Relaxed structures from a DFT study of Pt on Mo's site in free-standing monolayer 2H-MoTe2

They can include metastable forms and reference structures, such as a clean host or a free molecule. Learned potentials proposed many of the starting structures, and made any amorphous part.

A slab (Mo35PtTe72, net moment 2 μB), relaxed in rev-vdW-DF2:
108
Lattice="21.2289 0 0 -10.6145 18.3848 0 0 0 20" pbc="T T F"
Te 1.773 5.141 8.143
Te -1.752 5.152 8.108
Te -5.248 17.347 8.139
Te 5.211 17.314 8.114
Te 7.1 2.04 8.206
Te 10.623 2.045 8.184
Te 14.154 2.029 8.195
Te 17.705 2.024 8.222
Te 3.593 2.072 8.168
Te 5.312 5.13 8.205
Te 8.854 5.112 8.189
Te 12.396 5.105 8.197
Te 15.939 5.104 8.201
Te -3.542 8.171 8.197
Te 0.004 8.168 8.215
Te 3.543 8.183 8.182
Te 7.084 8.179 8.187
Te 10.62 8.175 8.193
Te 14.154 8.171 8.181
Te -5.309 11.233 8.19
Te -1.772 11.232 8.18
Te 1.757 11.233 8.183
Te 5.295 11.225 8.187
Te 8.84 11.242 8.195
Te 12.384 11.242 8.199
Te -7.054 14.296 8.162
Te -3.535 14.296 8.209
Te -0.009 14.286 8.181
Te 3.511 14.28 8.199
Te 7.021 14.272 8.165
Te 10.609 14.308 8.186
Te -1.754 17.358 8.181
Te 1.745 17.354 8.192
Te 8.721 17.337 8.264
Te -8.749 17.387 8.277
Te 0.024 2.006 8.377
Mo 10.607 0.005 10
Mo 3.744 0.062 10
Mo 5.327 3.078 10
Mo 8.872 3.072 10
Mo 12.388 3.052 10
Mo 15.914 3.058 10
Mo -1.822 3.249 10
Mo 1.915 3.185 10
Mo -3.486 6.118 10
Mo -0.006 6.085 10
Mo 7.093 6.146 10
Mo 10.621 6.132 10
Mo 14.168 6.14 10
Mo 3.508 6.158 10
Mo -1.78 9.205 10
Mo 1.788 9.205 10
Mo 5.309 9.191 10
Mo 8.847 9.2 10
Mo 12.394 9.191 10
Mo 15.909 9.191 10
Mo -3.536 12.239 10
Mo 3.523 12.236 10
Mo -7.065 12.277 10
Mo -0.01 12.251 10
Mo 7.05 12.256 10
Mo 10.609 12.268 10
Mo -8.803 15.248 10
Mo 8.776 15.22 10
Mo -5.322 15.342 10
Mo -1.752 15.324 10
Mo 1.742 15.309 10
Mo 5.28 15.329 10
Pt 10.575 18.161 10.001
Mo -3.519 18.346 10
Mo 3.53 18.348 10
Mo 6.846 18.318 10
Te 0.024 2.007 11.623
Te 8.722 17.337 11.737
Te -8.749 17.387 11.723
Te 7.099 2.04 11.794
Te 10.623 2.045 11.817
Te 14.154 2.029 11.806
Te 17.705 2.024 11.779
Te 3.593 2.072 11.832
Te 5.312 5.13 11.795
Te 8.854 5.112 11.812
Te 12.396 5.105 11.803
Te 15.939 5.104 11.8
Te -3.542 8.171 11.804
Te 0.004 8.168 11.785
Te 3.543 8.183 11.818
Te 7.084 8.179 11.813
Te 10.62 8.175 11.808
Te 14.154 8.171 11.819
Te -5.309 11.233 11.811
Te -1.772 11.232 11.82
Te 1.756 11.232 11.818
Te 5.295 11.225 11.814
Te 8.84 11.241 11.805
Te 12.384 11.242 11.801
Te -7.054 14.297 11.838
Te -3.535 14.296 11.792
Te -0.01 14.286 11.819
Te 3.511 14.28 11.801
Te 7.022 14.272 11.836
Te 10.609 14.308 11.814
Te -1.754 17.357 11.819
Te 1.745 17.354 11.808
Te 1.773 5.141 11.857
Te -1.751 5.152 11.892
Te -5.248 17.347 11.861
Te 5.211 17.314 11.887

A slab (Mo80PtTe162, net moment 2 μB), relaxed in r2SCAN+rVV10:
243
Lattice="31.8562 0 0 -15.9281 27.5883 0 0 0 20" pbc="T T F"
Te -1.752 5.178 8.115
Te 1.77 5.165 8.15
Te -10.519 26.535 8.142
Te 10.491 26.506 8.117
Te 7.109 2.039 8.214
Te 10.639 2.046 8.202
Te 14.167 2.045 8.205
Te 17.696 2.044 8.207
Te 21.225 2.043 8.201
Te 24.764 2.029 8.208
Te 3.578 2.061 8.214
Te 5.312 5.128 8.219
Te 8.857 5.114 8.208
Te 12.397 5.113 8.206
Te 15.933 5.112 8.205
Te 19.469 5.111 8.205
Te 23.014 5.104 8.214
Te 26.561 5.108 8.214
Te -3.544 8.184 8.213
Te 0.008 8.193 8.228
Te 3.552 8.197 8.202
Te 7.089 8.186 8.202
Te 10.626 8.179 8.207
Te 14.164 8.178 8.205
Te 17.701 8.176 8.206
Te 21.239 8.173 8.206
Te 24.776 8.175 8.2
Te -5.31 11.245 8.207
Te 8.855 11.245 8.205
Te 12.393 11.243 8.206
Te 15.931 11.242 8.206
Te 19.469 11.24 8.205
Te 23.007 11.239 8.207
Te -1.77 11.25 8.199
Te 1.772 11.256 8.2
Te 5.314 11.251 8.207
Te -7.081 14.306 8.204
Te -3.542 14.307 8.205
Te -0.002 14.308 8.207
Te 3.539 14.309 8.204
Te 7.079 14.307 8.204
Te 10.621 14.306 8.206
Te 14.161 14.307 8.206
Te 17.698 14.307 8.206
Te 21.237 14.305 8.206
Te -8.848 17.369 8.208
Te -5.309 17.367 8.205
Te -1.772 17.368 8.204
Te 1.764 17.367 8.204
Te 5.301 17.364 8.204
Te 8.842 17.364 8.206
Te 12.387 17.369 8.205
Te 15.927 17.375 8.207
Te 19.467 17.371 8.204
Te -10.614 20.431 8.204
Te -7.07 20.429 8.202
Te -3.537 20.43 8.206
Te -0.005 20.429 8.203
Te 3.526 20.427 8.205
Te 7.057 20.42 8.202
Te 10.601 20.42 8.202
Te 14.15 20.44 8.211
Te 17.698 20.443 8.213
Te -12.354 23.496 8.19
Te -8.823 23.491 8.219
Te -5.291 23.493 8.201
Te -1.766 23.495 8.204
Te 1.759 23.493 8.204
Te 5.28 23.487 8.199
Te 8.803 23.472 8.214
Te 12.33 23.48 8.194
Te 15.924 23.515 8.205
Te -7.033 26.563 8.203
Te -3.52 26.562 8.204
Te -0.001 26.563 8.202
Te 3.517 26.559 8.202
Te 7.03 26.557 8.211
Te 28.333 2.022 8.263
Te -14.041 26.586 8.278
Te 14.024 26.557 8.274
Te 0.009 1.977 8.412
Mo 10.651 0.003 10
Mo 14.169 0 10
Mo 21.2 0.003 10
Mo 22.995 3.048 10
Mo 5.345 3.077 10
Mo 8.877 3.065 10
Mo 12.402 3.068 10
Mo 15.931 3.069 10
Mo 19.466 3.067 10
Mo 26.517 3.066 10
Mo 1.868 3.223 10
Mo -1.8 3.29 10
Mo -3.495 6.128 10
Mo -0.004 6.115 10
Mo 10.628 6.136 10
Mo 14.166 6.135 10
Mo 17.702 6.133 10
Mo 21.238 6.131 10
Mo 24.789 6.141 10
Mo 3.512 6.161 10
Mo 7.091 6.151 10
Mo -1.78 9.22 10
Mo 1.795 9.225 10
Mo 5.323 9.208 10
Mo 8.856 9.204 10
Mo 12.396 9.201 10
Mo 15.932 9.2 10
Mo 19.471 9.198 10
Mo 23.01 9.194 10
Mo 26.534 9.202 10
Mo -7.08 12.266 10
Mo -3.537 12.266 10
Mo -0.001 12.265 10
Mo 3.539 12.272 10
Mo 7.085 12.268 10
Mo 10.624 12.265 10
Mo 14.162 12.265 10
Mo 17.7 12.263 10
Mo 21.237 12.262 10
Mo -8.849 15.326 10
Mo -5.312 15.326 10
Mo -1.773 15.329 10
Mo 1.769 15.328 10
Mo 5.308 15.326 10
Mo 8.848 15.325 10
Mo 12.39 15.328 10
Mo 15.929 15.331 10
Mo 19.468 15.33 10
Mo -7.075 18.39 10
Mo -3.54 18.387 10
Mo -0.004 18.389 10
Mo 3.532 18.386 10
Mo 7.067 18.383 10
Mo 10.613 18.384 10
Mo 14.154 18.394 10
Mo 17.7 18.394 10
Mo 21.235 18.391 10
Mo -8.839 21.438 10
Mo 5.292 21.449 10
Mo 8.827 21.426 10
Mo -12.375 21.467 10
Mo -5.304 21.454 10
Mo -1.769 21.453 10
Mo 1.76 21.45 10
Mo 12.361 21.451 10
Mo 15.922 21.47 10
Mo -14.111 24.474 10
Mo -10.6 24.536 10
Mo -7.043 24.522 10
Mo -3.529 24.516 10
Mo -0.003 24.521 10
Mo 3.524 24.514 10
Mo 7.034 24.507 10
Mo 10.565 24.524 10
Mo 14.094 24.454 10
Pt 15.912 27.296 10.001
Mo 12.119 27.481 10
Mo -12.15 27.581 10
Mo -8.809 27.557 10
Mo 1.76 27.585 10
Mo 8.82 27.554 10
Te 0.009 1.977 11.589
Te 28.333 2.022 11.737
Te -14.041 26.586 11.722
Te 14.024 26.558 11.727
Te 7.109 2.039 11.786
Te 10.639 2.046 11.798
Te 14.167 2.045 11.795
Te 17.696 2.044 11.794
Te 21.225 2.043 11.8
Te 24.764 2.029 11.792
Te 3.578 2.061 11.786
Te 5.312 5.128 11.781
Te 8.856 5.114 11.792
Te 12.397 5.113 11.794
Te 15.933 5.112 11.795
Te 19.469 5.111 11.795
Te 23.014 5.104 11.787
Te 26.561 5.108 11.786
Te -3.544 8.184 11.788
Te 0.008 8.193 11.772
Te 3.552 8.197 11.798
Te 7.089 8.186 11.798
Te 10.626 8.179 11.794
Te 14.164 8.178 11.795
Te 17.701 8.176 11.794
Te 21.239 8.173 11.795
Te 24.776 8.175 11.801
Te -5.31 11.245 11.794
Te 8.855 11.245 11.795
Te 12.393 11.243 11.795
Te 15.931 11.242 11.795
Te 19.469 11.24 11.795
Te 23.007 11.239 11.793
Te -1.77 11.25 11.801
Te 1.772 11.256 11.8
Te 5.314 11.251 11.793
Te -7.081 14.306 11.796
Te -3.542 14.307 11.795
Te -0.002 14.308 11.794
Te 3.539 14.309 11.797
Te 7.079 14.307 11.796
Te 10.621 14.306 11.795
Te 14.161 14.307 11.795
Te 17.698 14.307 11.794
Te 21.237 14.305 11.794
Te -8.848 17.369 11.792
Te -5.309 17.367 11.796
Te -1.772 17.368 11.796
Te 1.764 17.367 11.796
Te 5.301 17.364 11.797
Te 8.842 17.364 11.794
Te 12.387 17.369 11.795
Te 15.927 17.375 11.794
Te 19.467 17.371 11.796
Te -10.614 20.431 11.796
Te -7.07 20.429 11.798
Te -3.537 20.43 11.795
Te -0.005 20.429 11.797
Te 3.526 20.427 11.796
Te 7.057 20.42 11.798
Te 10.601 20.419 11.798
Te 14.151 20.44 11.789
Te 17.698 20.443 11.788
Te -12.354 23.496 11.81
Te -8.823 23.491 11.781
Te -5.291 23.493 11.8
Te -1.766 23.495 11.797
Te 1.759 23.493 11.796
Te 5.28 23.487 11.801
Te 8.803 23.472 11.787
Te 12.33 23.48 11.807
Te 15.924 23.515 11.795
Te -7.033 26.563 11.797
Te -3.52 26.562 11.796
Te -0.001 26.563 11.798
Te 3.517 26.559 11.798
Te 7.03 26.557 11.79
Te -1.752 5.179 11.885
Te 1.77 5.165 11.85
Te -10.519 26.535 11.859
Te 10.491 26.506 11.884

A slab (Mo35PtTe72, charge -1, net moment 1 μB), relaxed in rev-vdW-DF2:
108
Lattice="21.2289 0 0 -10.6145 18.3848 0 0 0 20" pbc="T T F"
Te -0.073 2.324 7.971
Te 1.784 5.231 8.04
Te -8.668 17.161 7.992
Te -5.209 17.319 8.042
Te 3.536 2.042 8.073
Te 7.094 2.032 8.115
Te 5.307 5.129 8.111
Te 8.848 5.107 8.147
Te -1.809 5.205 8.077
Te -3.553 8.194 8.147
Te -0.005 8.218 8.138
Te 3.548 8.216 8.131
Te -5.297 11.212 8.144
Te -1.759 11.245 8.141
Te -7.026 14.22 8.081
Te -3.51 14.276 8.146
Te -1.731 17.353 8.134
Te 10.626 2.036 8.153
Te 14.146 2.025 8.179
Te 17.654 1.987 8.177
Te 12.382 5.1 8.165
Te 15.914 5.092 8.177
Te 7.075 8.183 8.155
Te 10.609 8.169 8.162
Te 14.146 8.165 8.157
Te 8.823 11.229 8.181
Te 12.369 11.23 8.183
Te 1.779 11.262 8.156
Te 5.305 11.256 8.163
Te 0.025 14.299 8.155
Te 3.566 14.315 8.202
Te 7.098 14.329 8.236
Te 10.546 14.271 8.165
Te 1.789 17.353 8.169
Te 5.351 17.362 8.232
Te 9.106 17.499 8.576
Pt 0.698 0.425 9.61
Mo 1.74 3.21 9.822
Mo -6.978 18.291 9.828
Mo 5.303 3.065 9.884
Mo 8.841 3.054 9.944
Mo 19.324 3.211 9.906
Mo 0.002 6.145 9.911
Mo 7.064 6.126 9.943
Mo 3.526 6.157 9.919
Mo 12.416 15.11 9.913
Mo -5.306 15.322 9.915
Mo -3.529 18.36 9.921
Mo 15.908 3.048 9.991
Mo 12.376 3.06 9.977
Mo 10.609 6.124 9.967
Mo 14.146 6.133 9.972
Mo -3.528 6.161 9.958
Mo -1.779 9.214 9.955
Mo 1.775 9.211 9.95
Mo 5.3 9.203 9.964
Mo 8.84 9.18 9.977
Mo 12.384 9.173 9.972
Mo 15.916 9.191 9.968
Mo -7.036 12.249 9.959
Mo -3.53 12.235 9.956
Mo 7.047 12.237 9.999
Mo 10.589 12.244 9.992
Mo -0.002 12.259 9.966
Mo 3.537 12.253 9.987
Mo -1.751 15.32 9.952
Mo 1.766 15.318 9.987
Mo 5.313 15.325 10.044
Mo 0.004 18.379 9.965
Mo 3.521 18.372 9.999
Mo 17.637 0.023 10.106
Mo 8.86 15.237 10.098
Te -0.065 2.04 11.53
Te -8.923 17.31 11.516
Te 3.477 2.012 11.611
Te 7.04 2.034 11.72
Te 1.763 5.119 11.729
Te 5.28 5.082 11.721
Te 0.001 8.175 11.739
Te -3.542 14.301 11.736
Te -5.313 17.357 11.735
Te 10.594 2.04 11.771
Te 14.136 2.041 11.799
Te 17.692 2.096 11.822
Te 8.825 5.095 11.757
Te 12.376 5.106 11.78
Te 15.926 5.12 11.768
Te -1.758 5.166 11.77
Te -3.538 8.187 11.775
Te 3.532 8.167 11.758
Te 7.061 8.153 11.769
Te 10.61 8.161 11.782
Te 14.152 8.168 11.785
Te -5.294 11.227 11.78
Te -1.768 11.238 11.778
Te 1.759 11.231 11.78
Te 5.289 11.218 11.803
Te 8.83 11.212 11.798
Te 12.399 11.226 11.764
Te 10.657 14.249 11.835
Te -7.031 14.279 11.773
Te -0.011 14.296 11.782
Te 3.52 14.287 11.811
Te -1.78 17.363 11.758
Te 1.749 17.359 11.799
Te 7.055 14.256 11.863
Te 5.261 17.359 11.871
Te 8.676 17.252 12.029

A slab (Mo80PtTe162, charge -1, net moment 1 μB), relaxed in r2SCAN+rVV10:
243
Lattice="31.8562 0 0 -15.9281 27.5883 0 0 0 20" pbc="T T F"
Te -0.061 2.298 8.045
Te 3.541 2.048 8.095
Te 7.093 2.034 8.129
Te 5.309 5.134 8.126
Te 8.855 5.113 8.147
Te 1.778 5.232 8.082
Te -1.802 5.27 8.057
Te 3.551 8.23 8.135
Te -12.313 23.407 8.1
Te -14.023 26.389 8.078
Te -10.542 26.523 8.086
Te -7.045 26.553 8.143
Te 10.633 2.041 8.152
Te 14.169 2.042 8.176
Te 17.708 2.04 8.196
Te 21.245 2.035 8.206
Te 24.787 2.011 8.229
Te 12.397 5.109 8.168
Te 15.937 5.107 8.184
Te 19.477 5.103 8.197
Te 23.019 5.093 8.211
Te 26.552 5.099 8.2
Te -3.564 8.227 8.176
Te 7.086 8.192 8.151
Te 10.625 8.179 8.166
Te 14.165 8.174 8.181
Te 17.704 8.171 8.192
Te 21.241 8.167 8.195
Te 24.773 8.177 8.187
Te -0.002 8.252 8.152
Te 8.854 11.25 8.174
Te 12.393 11.243 8.184
Te 15.931 11.239 8.191
Te 19.469 11.236 8.194
Te 23.007 11.239 8.194
Te -5.317 11.264 8.181
Te -1.776 11.283 8.163
Te 1.772 11.286 8.157
Te 5.315 11.267 8.164
Te -7.078 14.308 8.185
Te -3.54 14.322 8.181
Te 0 14.33 8.176
Te 3.541 14.328 8.176
Te 7.079 14.316 8.183
Te 10.619 14.309 8.193
Te 14.158 14.307 8.199
Te 17.697 14.302 8.199
Te 21.239 14.299 8.193
Te -8.837 17.355 8.187
Te -5.301 17.369 8.182
Te -1.765 17.379 8.181
Te 1.77 17.382 8.186
Te 5.305 17.377 8.194
Te 8.84 17.37 8.206
Te 12.38 17.369 8.21
Te 15.92 17.372 8.209
Te 19.469 17.358 8.194
Te -10.593 20.391 8.176
Te -7.058 20.417 8.171
Te -3.527 20.432 8.18
Te 0.005 20.438 8.187
Te 3.538 20.438 8.202
Te 7.066 20.431 8.215
Te 10.596 20.424 8.223
Te 14.128 20.436 8.241
Te 17.693 20.427 8.215
Te -8.813 23.469 8.166
Te -5.285 23.487 8.162
Te -1.757 23.497 8.18
Te 1.773 23.499 8.197
Te 5.305 23.494 8.214
Te 15.86 23.485 8.245
Te 10.597 26.51 8.211
Te -3.522 26.561 8.169
Te 0.009 26.563 8.185
Te 3.541 26.559 8.206
Te 7.075 26.553 8.235
Te 28.333 1.96 8.288
Te 8.842 23.486 8.268
Te 12.353 23.503 8.252
Te 14.354 26.672 8.655
Pt 0.622 0.393 9.695
Mo 1.768 3.201 9.849
Mo 10.628 0 9.95
Mo 5.308 3.071 9.892
Mo 8.852 3.061 9.933
Mo -1.816 3.349 9.916
Mo 7.077 6.139 9.931
Mo -0.012 6.19 9.918
Mo 3.538 6.182 9.917
Mo 1.788 9.244 9.942
Mo 5.316 9.217 9.946
Mo -14.046 24.325 9.937
Mo -10.603 24.508 9.929
Mo -7.047 24.519 9.949
Mo -12.301 27.528 9.859
Mo -8.831 27.566 9.922
Mo 14.163 -0.002 9.971
Mo 21.22 0.001 10.009
Mo 23.008 3.048 10.008
Mo 12.389 3.063 9.959
Mo 15.929 3.065 9.978
Mo 19.472 3.063 9.994
Mo 26.535 3.074 10.009
Mo 10.618 6.13 9.952
Mo 14.16 6.128 9.971
Mo 17.701 6.126 9.985
Mo 21.242 6.128 9.992
Mo 24.791 6.145 9.989
Mo -3.522 6.181 9.963
Mo -5.326 9.229 9.977
Mo -1.777 9.25 9.956
Mo 8.85 9.198 9.957
Mo 12.389 9.193 9.97
Mo 15.93 9.192 9.981
Mo 19.471 9.192 9.987
Mo 23.009 9.196 9.987
Mo -7.078 12.273 9.983
Mo -3.539 12.283 9.974
Mo -0.001 12.287 9.964
Mo 3.541 12.283 9.963
Mo 7.08 12.269 9.969
Mo 10.618 12.258 9.978
Mo 14.159 12.256 9.985
Mo 17.7 12.255 9.988
Mo 21.239 12.258 9.987
Mo -8.841 15.319 9.985
Mo -5.308 15.332 9.98
Mo -1.769 15.34 9.976
Mo 1.769 15.338 9.976
Mo 5.306 15.331 9.981
Mo 8.842 15.319 9.989
Mo 12.383 15.318 9.995
Mo 15.929 15.321 9.995
Mo 19.474 15.317 9.99
Mo -10.602 18.367 9.983
Mo -7.064 18.386 9.978
Mo -3.534 18.392 9.977
Mo -0.001 18.397 9.982
Mo 3.533 18.391 9.991
Mo 7.062 18.383 10.002
Mo 10.604 18.374 10.01
Mo 14.147 18.375 10.011
Mo 17.709 18.373 9.995
Mo -12.332 21.436 9.975
Mo -8.824 21.425 9.964
Mo 8.823 21.417 10.03
Mo 12.329 21.439 10.039
Mo 15.925 21.431 10.019
Mo -5.298 21.452 9.968
Mo -1.765 21.457 9.978
Mo 1.762 21.455 9.991
Mo 5.294 21.451 10.009
Mo -3.531 24.517 9.966
Mo -0.002 24.522 9.983
Mo 3.53 24.515 10.002
Mo 7.043 24.51 10.029
Mo 1.764 27.584 9.99
Mo 8.847 27.55 10.037
Mo 14.067 24.374 10.133
Mo 10.597 24.519 10.077
Mo 12.189 27.478 10.127
Te 3.501 2.034 11.633
Te -0.057 2.099 11.564
Te -14.191 26.51 11.556
Te 7.056 2.04 11.703
Te 10.607 2.044 11.742
Te 28.382 2.075 11.75
Te 5.293 5.102 11.701
Te 8.834 5.103 11.73
Te 1.769 5.153 11.707
Te 0.013 8.219 11.724
Te 3.546 8.196 11.735
Te 7.074 8.169 11.739
Te -8.829 23.498 11.727
Te -10.611 26.56 11.72
Te -7.076 26.568 11.737
Te 14.15 2.044 11.763
Te 17.692 2.044 11.779
Te 21.232 2.045 11.801
Te 24.787 2.041 11.807
Te 12.379 5.106 11.753
Te 15.924 5.107 11.772
Te 19.469 5.109 11.784
Te 23.022 5.111 11.782
Te 26.573 5.133 11.775
Te -1.75 5.239 11.805
Te -3.54 8.22 11.757
Te 10.612 8.166 11.753
Te 14.154 8.168 11.768
Te 17.698 8.17 11.777
Te 21.241 8.173 11.783
Te 24.782 8.186 11.782
Te 5.308 11.245 11.754
Te 8.844 11.231 11.761
Te 12.385 11.23 11.771
Te 15.928 11.232 11.779
Te 19.47 11.235 11.782
Te 23.011 11.241 11.778
Te -5.307 11.262 11.776
Te -1.766 11.268 11.765
Te 1.773 11.262 11.754
Te -7.073 14.309 11.781
Te -3.536 14.317 11.772
Te 0 14.317 11.768
Te 3.536 14.309 11.77
Te 7.072 14.297 11.776
Te 10.612 14.292 11.782
Te 14.158 14.295 11.785
Te 17.702 14.297 11.783
Te 21.244 14.3 11.782
Te 8.831 17.349 11.794
Te -8.831 17.36 11.778
Te -5.301 17.372 11.775
Te -1.77 17.375 11.776
Te 1.762 17.37 11.779
Te 5.294 17.36 11.788
Te 12.38 17.351 11.8
Te 15.935 17.363 11.792
Te 19.481 17.358 11.785
Te -10.584 20.41 11.774
Te -7.062 20.43 11.77
Te -3.537 20.437 11.769
Te -0.008 20.435 11.781
Te 3.521 20.427 11.792
Te 7.046 20.41 11.813
Te 10.584 20.391 11.828
Te 14.148 20.418 11.805
Te 17.733 20.423 11.777
Te -12.306 23.462 11.792
Te -5.302 23.5 11.759
Te -1.774 23.501 11.772
Te 1.754 23.498 11.787
Te 5.277 23.487 11.814
Te 8.8 23.464 11.825
Te 15.984 23.465 11.816
Te -3.544 26.567 11.755
Te -0.01 26.566 11.778
Te 3.52 26.563 11.795
Te 7.042 26.561 11.815
Te 12.303 23.416 11.916
Te 13.965 26.435 11.926
Te 10.502 26.513 11.955

A slab (Mo35PtTe72, charge -2), relaxed in rev-vdW-DF2:
108
Lattice="21.2289 0 0 -10.6145 18.3848 0 0 0 20" pbc="T T F"
Te -0.095 2.312 7.985
Te 1.777 5.225 8.032
Te -8.659 17.147 7.986
Te -5.201 17.311 8.032
Te 3.525 2.036 8.068
Te 7.088 2.025 8.111
Te 10.622 2.033 8.148
Te 5.298 5.125 8.111
Te 8.844 5.106 8.142
Te -1.812 5.209 8.064
Te -3.548 8.202 8.138
Te -0.005 8.215 8.141
Te 3.545 8.215 8.127
Te 7.072 8.182 8.148
Te -5.285 11.211 8.138
Te -1.751 11.246 8.135
Te 1.781 11.262 8.149
Te -7.009 14.212 8.064
Te -3.503 14.273 8.141
Te 0.029 14.296 8.149
Te -1.727 17.348 8.128
Te 14.141 2.022 8.176
Te 17.637 1.999 8.157
Te 12.382 5.102 8.157
Te 15.919 5.103 8.177
Te 10.609 8.173 8.157
Te 14.15 8.17 8.153
Te 8.821 11.235 8.175
Te 12.379 11.235 8.177
Te 5.305 11.258 8.156
Te 3.57 14.318 8.2
Te 7.101 14.336 8.216
Te 10.549 14.275 8.156
Te 1.788 17.35 8.157
Te 5.353 17.366 8.217
Te 9.12 17.523 8.579
Pt 0.72 0.416 9.599
Mo 1.736 3.214 9.816
Mo -6.962 18.282 9.816
Mo 5.294 3.057 9.877
Mo 8.835 3.051 9.937
Mo 19.289 3.229 9.899
Mo -0.001 6.137 9.906
Mo 7.06 6.125 9.937
Mo 3.513 6.158 9.914
Mo 1.778 9.216 9.946
Mo 12.44 15.091 9.899
Mo -5.301 15.317 9.907
Mo -1.744 15.316 9.946
Mo -3.525 18.348 9.915
Mo 12.37 3.062 9.968
Mo 15.903 3.052 9.978
Mo 10.608 6.125 9.959
Mo 14.142 6.138 9.964
Mo -3.515 6.182 9.952
Mo -5.304 9.195 9.962
Mo -1.781 9.22 9.951
Mo 5.3 9.204 9.957
Mo 8.837 9.181 9.967
Mo 12.386 9.178 9.964
Mo -3.52 12.232 9.951
Mo 10.594 12.247 9.978
Mo -7.018 12.251 9.952
Mo 0.003 12.258 9.961
Mo 3.536 12.251 9.98
Mo 7.041 12.251 9.987
Mo 1.764 15.321 9.98
Mo 5.328 15.332 10.032
Mo 0.007 18.373 9.958
Mo 3.517 18.357 9.988
Mo 17.623 0.055 10.08
Mo 8.858 15.234 10.079
Te -0.096 2.014 11.499
Te -8.92 17.295 11.499
Te 3.467 2.002 11.601
Te 7.034 2.028 11.71
Te 1.754 5.11 11.728
Te 5.273 5.077 11.71
Te 8.823 5.094 11.747
Te 0.002 8.173 11.728
Te -3.536 14.3 11.727
Te -5.312 17.349 11.729
Te 10.592 2.038 11.761
Te 14.134 2.037 11.782
Te 17.676 2.105 11.813
Te 12.375 5.106 11.771
Te 15.93 5.126 11.752
Te -1.761 5.166 11.771
Te -3.534 8.194 11.775
Te 3.531 8.167 11.752
Te 7.06 8.154 11.76
Te 10.61 8.165 11.771
Te 14.154 8.172 11.775
Te -5.286 11.228 11.775
Te -1.761 11.24 11.775
Te 1.763 11.233 11.776
Te 5.293 11.224 11.793
Te 8.831 11.221 11.781
Te 12.404 11.233 11.751
Te -7.022 14.277 11.77
Te -0.005 14.295 11.777
Te 3.53 14.294 11.794
Te 10.66 14.256 11.813
Te -1.776 17.359 11.752
Te 1.753 17.356 11.794
Te 7.067 14.275 11.856
Te 5.282 17.367 11.857
Te 8.699 17.278 12.015
